Relaxed structures from a DFT study of Al substituting for Ru at the Σ3 (111)[1-10] symmetric tilt grain boundary in CsCl-type RuAl

They can include metastable forms and reference structures, such as a clean host or a free molecule. Learned potentials proposed many of the starting structures, and made any amorphous part.

A bicrystal and its third vector (57 Al and 55 Ru atoms), relaxed in r2SCAN:
112
Lattice="8.4373 0 0 4.2186 7.3069 -0.0001 0 -0.0002 24.9935" pbc="T T T"
Al 4.219 1.218 -0.002
Al 8.437 1.218 -0.002
Al 6.328 4.871 -0.001
Ru 2.109 0 1.152
Ru 4.216 3.655 1.164
Ru 8.44 3.655 1.164
Ru 10.547 7.303 1.164
Al 2.109 2.43 1.958
Al 6.328 2.436 1.957
Al 4.224 6.092 1.958
Al 8.432 6.092 1.958
Ru 4.222 1.22 2.606
Ru 8.434 1.22 2.606
Ru 6.328 4.867 2.606
Ru 10.546 4.871 2.595
Al 2.11 0 3.74
Al 6.328 0 3.76
Al 4.219 3.654 3.76
Al 8.438 3.654 3.76
Ru 2.11 2.434 4.484
Ru 6.328 2.436 4.487
Ru 4.22 6.09 4.484
Ru 8.437 6.09 4.484
Al 4.224 1.221 5.363
Al 8.432 1.221 5.363
Al 6.328 4.865 5.363
Al 10.547 4.872 5.358
Ru 2.11 0 6.221
Ru 4.207 3.661 6.248
Ru 8.45 3.661 6.248
Ru 10.547 7.294 6.248
Al 2.11 2.428 7.121
Al 6.328 2.436 7.1
Al 4.226 6.094 7.121
Al 8.431 6.094 7.121
Ru 4.215 1.216 7.988
Ru 8.442 1.216 7.989
Ru 6.329 4.877 7.989
Ru 10.547 4.872 8.013
Al 2.11 0.001 8.684
Al 6.328 0.001 8.748
Al 4.219 3.654 8.748
Al 8.438 3.654 8.749
Ru 6.329 2.436 9.776
Ru 2.11 2.355 9.94
Ru 4.289 6.13 9.94
Ru 8.368 6.131 9.939
Al 4.313 1.272 10.485
Al 8.345 1.273 10.485
Al 6.329 4.764 10.485
Al 10.547 4.872 10.546
Al 2.11 0.001 11.264
Ru 4.202 3.665 11.37
Ru 8.456 3.665 11.371
Ru 10.548 7.287 11.37
Al 6.328 2.436 12.418
Al 2.109 2.376 12.567
Al 4.272 6.12 12.567
Al 8.386 6.12 12.567
Ru 2.11 0.001 13.663
Ru 6.327 0.02 13.684
Ru 4.235 3.644 13.684
Ru 8.42 3.645 13.686
Al 4.188 1.2 14.452
Al 8.468 1.2 14.452
Al 6.327 4.908 14.453
Al 10.546 4.872 14.482
Ru 6.328 2.436 15.066
Ru 2.109 2.472 15.158
Ru 4.188 6.072 15.159
Ru 8.467 6.072 15.159
Al 2.109 0 16.23
Al 6.328 0.001 16.275
Al 4.219 3.654 16.275
Al 8.437 3.654 16.276
Ru 4.219 1.218 16.993
Ru 8.437 1.218 16.993
Ru 6.328 4.871 16.993
Ru 10.547 4.872 17.032
Al 2.109 2.432 17.878
Al 6.328 2.436 17.865
Al 4.222 6.091 17.878
Al 8.434 6.091 17.878
Ru 2.11 0 18.741
Ru 6.328 0.002 18.759
Ru 4.22 3.653 18.759
Ru 8.435 3.652 18.759
Al 4.216 1.217 19.627
Al 8.44 1.216 19.627
Al 6.328 4.874 19.627
Al 10.546 4.871 19.641
Ru 2.109 2.435 20.508
Ru 6.328 2.436 20.502
Ru 4.219 6.089 20.508
Ru 8.436 6.09 20.508
Al 2.109 0 21.233
Al 6.328 0.001 21.245
Al 4.219 3.653 21.245
Al 8.437 3.653 21.245
Ru 4.218 1.217 22.384
Ru 8.438 1.217 22.383
Ru 6.328 4.871 22.384
Ru 10.547 4.871 22.386
Al 2.109 2.436 23.037
Al 6.328 2.436 23.032
Al 4.218 6.088 23.037
Al 8.438 6.088 23.037
Ru 2.109 0 23.827
Ru 6.328 0 23.837
Ru 4.219 3.653 23.837
Ru 8.437 3.653 23.837
Al 10.547 4.871 24.987

A bicrystal and its third vector (56 Al and 56 Ru atoms), relaxed in r2SCAN:
112
Lattice="8.4373 0 0 4.2186 7.3069 0 0 0 24.9639" pbc="T T T"
Al 4.219 1.218 0
Al 8.437 1.218 0
Al 6.328 4.871 0
Al 10.547 4.871 0
Ru 2.109 0 1.16
Ru 6.328 0 1.16
Ru 4.219 3.653 1.16
Ru 8.437 3.653 1.16
Al 2.109 2.436 1.958
Al 6.328 2.436 1.958
Al 4.219 6.089 1.958
Al 8.437 6.089 1.958
Ru 4.219 1.218 2.606
Ru 8.437 1.218 2.606
Ru 6.328 4.871 2.606
Ru 10.547 4.871 2.606
Al 2.109 0 3.753
Al 6.328 0 3.753
Al 4.219 3.653 3.753
Al 8.437 3.653 3.753
Ru 2.109 2.436 4.486
Ru 6.328 2.436 4.486
Ru 4.219 6.089 4.486
Ru 8.437 6.089 4.486
Al 4.219 1.218 5.363
Al 8.437 1.218 5.363
Al 6.328 4.871 5.363
Al 10.547 4.871 5.363
Ru 2.109 0 6.241
Ru 6.328 0 6.241
Ru 4.219 3.653 6.241
Ru 8.437 3.653 6.241
Al 2.109 2.436 7.119
Al 6.328 2.436 7.119
Al 4.219 6.089 7.119
Al 8.437 6.089 7.119
Ru 4.219 1.218 7.996
Ru 8.437 1.218 7.996
Ru 6.328 4.871 7.996
Ru 10.547 4.871 7.996
Al 2.109 0 8.729
Al 6.328 0 8.729
Al 4.219 3.653 8.729
Al 8.437 3.653 8.729
Ru 2.109 2.436 9.876
Ru 6.328 2.436 9.876
Ru 4.219 6.089 9.876
Ru 8.437 6.089 9.876
Al 4.219 1.218 10.524
Al 8.437 1.218 10.524
Al 6.328 4.871 10.524
Al 10.547 4.871 10.524
Ru 2.109 0 11.322
Ru 6.328 0 11.322
Ru 4.219 3.653 11.322
Ru 8.437 3.653 11.322
Al 2.109 2.436 12.482
Al 6.328 2.436 12.482
Al 4.219 6.089 12.482
Al 8.437 6.089 12.482
Ru 2.109 0 13.642
Ru 6.328 0 13.642
Ru 4.219 3.653 13.642
Ru 8.437 3.653 13.642
Al 4.219 1.218 14.44
Al 8.437 1.218 14.44
Al 6.328 4.871 14.44
Al 10.547 4.871 14.44
Ru 2.109 2.436 15.088
Ru 6.328 2.436 15.088
Ru 4.219 6.089 15.088
Ru 8.437 6.089 15.088
Al 2.109 0 16.235
Al 6.328 0 16.235
Al 4.219 3.653 16.235
Al 8.437 3.653 16.235
Ru 4.219 1.218 16.968
Ru 8.437 1.218 16.968
Ru 6.328 4.871 16.968
Ru 10.547 4.871 16.968
Al 2.109 2.436 17.844
Al 6.328 2.436 17.844
Al 4.219 6.089 17.844
Al 8.437 6.089 17.844
Ru 2.109 0 18.723
Ru 6.328 0 18.723
Ru 4.219 3.653 18.723
Ru 8.437 3.653 18.723
Al 4.219 1.218 19.601
Al 8.437 1.218 19.601
Al 6.328 4.871 19.601
Al 10.547 4.871 19.601
Ru 2.109 2.436 20.478
Ru 6.328 2.436 20.478
Ru 4.219 6.089 20.478
Ru 8.437 6.089 20.478
Al 2.109 0 21.211
Al 6.328 0 21.211
Al 4.219 3.653 21.211
Al 8.437 3.653 21.211
Ru 4.219 1.218 22.358
Ru 8.437 1.218 22.358
Ru 6.328 4.871 22.358
Ru 10.547 4.871 22.358
Al 2.109 2.436 23.006
Al 6.328 2.436 23.006
Al 4.219 6.089 23.006
Al 8.437 6.089 23.006
Ru 2.109 0 23.804
Ru 6.328 0 23.804
Ru 4.219 3.653 23.804
Ru 8.437 3.653 23.804

A bicrystal and its third vector (RuAl), relaxed in r2SCAN:
{"group": "Cmcm", "cell": {"a": 4.219, "b": 7.307, "c": 24.953}, "sites": [["Al", "4c", 0, 0.1669, 0.75], ["Al", "8f", 0, 0.1665, 0.1716], ["Al", "8f", 0, 0.1667, 0.5352], ["Al", "8f", 0, 0.5, 0.0997], ["Ru", "4b", 0, 0.5, 0], ["Ru", "8f", 0, 0.1667, 0.0703], ["Ru", "8f", 0, 0.1668, 0.6456], ["Ru", "8f", 0, 0.4999, 0.2036]]}

A bicrystal and its third vector (15 Al and 13 Ru atoms), relaxed in r2SCAN:
28
Lattice="4.2186 0 -0.0003 2.1093 3.6535 0 -0.0015 0.0011 25.1859" pbc="T T T"
Ru 2.107 0.003 1.148
Al 2.107 2.439 1.947
Ru 4.216 1.222 2.592
Al 2.106 0.004 3.748
Ru 2.106 2.44 4.472
Al 4.216 1.222 5.335
Ru 2.106 0.004 6.243
Al 2.106 2.44 7.09
Ru 4.216 1.222 7.989
Al 2.107 0.004 8.725
Ru 2.107 2.44 10.049
Al 4.216 1.222 10.379
Al 2.107 0.004 11.443
Al 2.107 2.44 12.784
Ru 2.107 0.004 13.856
Al 4.216 1.222 14.618
Ru 2.107 2.44 15.38
Al 2.107 0.004 16.424
Ru 4.216 1.222 17.201
Al 2.107 2.44 18.057
Ru 2.107 0.004 18.931
Al 4.216 1.222 19.814
Ru 2.107 2.44 20.686
Al 2.107 0.004 21.422
Ru 4.216 1.222 22.555
Al 2.106 2.44 23.218
Ru 2.106 0.004 24.016
Al 4.216 1.222 25.168

A bicrystal and its third vector (RuAl), relaxed in r2SCAN:
{"group": "P6_3/mmc", "cell": {"a": 4.219, "c": 24.958}, "sites": [["Al", "2c", "1/3", "2/3", 0.25], ["Al", "4e", 0, 0, 0.0996], ["Al", "4f", "1/3", "2/3", 0.0352], ["Al", "4f", "1/3", "2/3", 0.6716], ["Ru", "2a", 0, 0, 0], ["Ru", "4e", 0, 0, 0.2036], ["Ru", "4f", "1/3", "2/3", 0.1456], ["Ru", "4f", "1/3", "2/3", 0.5703]]}
